Relaxed surfaces of ReB3 (P-6m2)

Miller indices refer to the conventional cell with roughly a = 2.9 Å, c = 4.6 Å. A slab's termination, or an adsorbate's site, needn't be the most stable one. Unless it was free, the lattice is the bulk crystal's, which may come from another functional.

A (10-10) slab (18 B and 6 Re atoms), relaxed in r2SCAN with the first 8 atoms held:
24
Lattice="2.9159 0 0 0 4.5631 0 0 0 27.9879" pbc="T T F"
Re 0 0 12.31
B 0 2.282 12.31
B 1.458 1.453 13.152
B 1.458 3.11 13.152
Re 1.458 0 14.836
B 1.458 2.282 14.836
B 0 1.453 15.677
B 0 3.11 15.677
B 0 2.282 7.303
Re 0 0 7.389
B 1.458 1.453 8.045
B 1.458 3.11 8.045
Re 1.458 0 9.775
B 1.458 2.282 9.776
B 0 1.455 10.623
B 0 3.108 10.623
Re 0 0 17.356
B 0 2.282 17.38
B 1.458 1.448 18.196
B 1.458 3.115 18.196
Re 1.458 0 19.881
B 1.458 2.282 20
B 0 1.468 20.632
B 0 3.095 20.632

A (10-11) slab (21 B and 7 Re atoms), relaxed in r2SCAN with the first 12 atoms held:
28
Lattice="2.9159 0 0 1.4579 5.2152 0 0 0 28.9146" pbc="T T F"
B 1.458 4.766 11.679
B 2.916 3.633 12.014
Re 2.916 1.547 12.784
B 2.916 5.084 12.817
B 2.916 3.543 13.888
B 1.458 2.411 14.224
Re 1.458 0.324 14.993
B 1.458 3.861 15.026
B 1.458 2.321 16.098
B 2.916 1.188 16.433
B 2.916 2.638 17.236
Re 1.458 4.317 17.203
B 2.916 1.828 7.492
B 1.458 0.762 7.595
B 1.458 2.298 8.237
Re 2.916 3.933 8.435
B 1.457 0.759 9.462
B 1.458 4.843 9.792
B 2.916 1.087 10.596
Re 1.458 2.773 10.589
B 2.916 1.088 18.328
B 2.916 5.159 18.64
Re 2.916 3.104 19.427
B 1.458 1.41 19.452
B 2.916 4.984 20.689
B 1.458 3.881 20.961
Re 1.458 1.785 21.512
B 2.916 0.216 21.633

A (20-21) slab (27 B and 9 Re atoms), relaxed in r2SCAN with the first 14 atoms held:
36
Lattice="2.9159 0 0 1.4579 9.4691 0 0 0 25.2874" pbc="T T F"
B 2.916 2.1 10.726
B 1.458 5.923 10.911
B 2.916 4.9 11.501
Re 1.458 8.122 11.519
B 2.916 6.498 11.943
B 2.916 0.852 12.128
Re 2.916 3.051 12.736
B 2.916 9.298 12.718
B 1.458 1.426 13.16
B 2.916 5.25 13.344
B 1.458 4.227 13.935
Re 2.916 7.449 13.953
B 1.458 5.824 14.377
B 1.458 0.179 14.561
B 2.916 2.118 7.517
B 1.458 1.095 7.869
Re 2.916 4.357 8.02
B 1.458 2.726 8.144
B 2.916 6.595 8.531
B 1.458 5.587 9.025
Re 2.916 8.752 9.144
B 1.458 7.193 9.462
B 1.458 1.516 9.686
B 2.916 0.499 10.273
Re 1.458 3.746 10.304
B 1.458 8.612 15.12
Re 1.458 2.4 15.155
B 2.916 0.774 15.564
B 1.458 4.574 15.876
Re 1.458 6.808 16.412
B 2.916 3.555 16.455
B 2.916 5.172 16.74
B 1.458 8.833 17.423
Re 2.916 1.573 17.486
B 2.916 7.901 17.571
B 1.458 0.121 18.011

A (21-30) slab (33 B and 11 Re atoms), relaxed in r2SCAN with the first 16 atoms held:
44
Lattice="4.5631 0 0 0 7.7147 0 0 0 24.3826" pbc="T T F"
B 1.453 6.613 10.441
B 3.11 6.613 10.441
Re 0 3.306 11.078
B 2.282 3.306 11.078
B 1.453 1.653 11.396
B 3.11 1.653 11.396
Re 0 6.062 12.032
B 2.282 6.062 12.032
B 1.453 4.408 12.35
B 3.11 4.408 12.35
Re 0 1.102 12.987
B 2.282 1.102 12.987
B 1.453 7.164 13.305
B 3.11 7.164 13.305
Re 0 3.857 13.941
B 2.282 3.857 13.941
B 2.282 7.613 7.284
Re 0 7.643 7.415
B 1.472 6.131 7.68
B 3.091 6.131 7.68
B 2.282 2.729 8.24
Re 0 2.718 8.33
B 1.447 1.124 8.49
B 3.116 1.124 8.49
B 2.282 5.485 9.14
Re 0 5.488 9.18
B 1.452 3.847 9.469
B 3.111 3.847 9.469
Re 0 0.573 10.118
B 2.282 0.552 10.106
B 1.443 2.204 14.24
B 3.12 2.204 14.24
Re 0 6.597 14.903
B 2.282 6.623 14.92
B 1.454 4.973 15.224
B 3.109 4.973 15.224
Re 0 1.625 15.829
B 2.282 1.535 16.084
B 1.469 7.695 16.102
B 3.094 7.695 16.102
Re 0 4.297 16.691
B 2.282 4.326 16.777
B 1.465 2.808 16.974
B 3.098 2.808 16.974
